Relaxed structures from a DFT study of the aqueous cleavage of the Si-Si bond of SiH3-SiH3 (a cluster model of silicon) by two HF; 3 further explicit waters, its parts already together

They can include metastable forms and fragments. Learned potentials proposed many of the starting structures.

The reactants' complex (2 F, 14 H, 3 O and 2 Si atoms, singlet), relaxed in B3LYP-D4 in a continuum of water:
21
pbc="F F F"
Si 2.024 1.808 -0.981
Si 1.335 -0.369 -1.529
F -1.026 1.836 0.877
F -2.599 -1.899 0.3
O -2.651 0.664 -0.477
O -0.532 -2.381 1.405
O 0.424 -0.05 2.244
H 1.097 2.815 -1.56
H 2.087 1.998 0.49
H 3.382 2.051 -1.538
H -0.111 -0.563 -1.262
H 1.583 -0.625 -2.973
H 2.103 -1.369 -0.74
H -1.702 1.344 0.292
H -1.692 -2.115 0.767
H -2.646 -0.292 -0.227
H -2.39 0.686 -1.413
H 0.099 -2.787 0.789
H -0.116 -1.517 1.699
H 1.368 0.1 2.084
H -0.038 0.665 1.755

The products' complex (2 F, 14 H, 3 O and 2 Si atoms, singlet), relaxed in B3LYP-D4 in a continuum of water:
21
pbc="F F F"
Si 2.469 0.248 0.564
Si -0.884 2.413 -0.588
F 3.592 1.474 0.577
F -2.726 -1.116 -0.729
O -1.498 -1.079 1.78
O -0.588 -1.495 -1.807
O 0.826 -1.586 0.493
H 1.801 0.431 1.865
H 3.325 -0.945 0.435
H 1.663 0.591 -0.62
H -0.913 1.567 0.628
H -2.141 3.199 -0.672
H 0.273 3.339 -0.518
H 0.022 -1.425 1.059
H -1.478 -0.167 2.111
H -2.062 -1.039 0.98
H -0.759 1.556 -1.792
H -0.309 -0.705 -2.297
H -1.842 -1.259 -1.218
H 0.037 -1.567 -1.037
H 1.192 -2.435 0.786
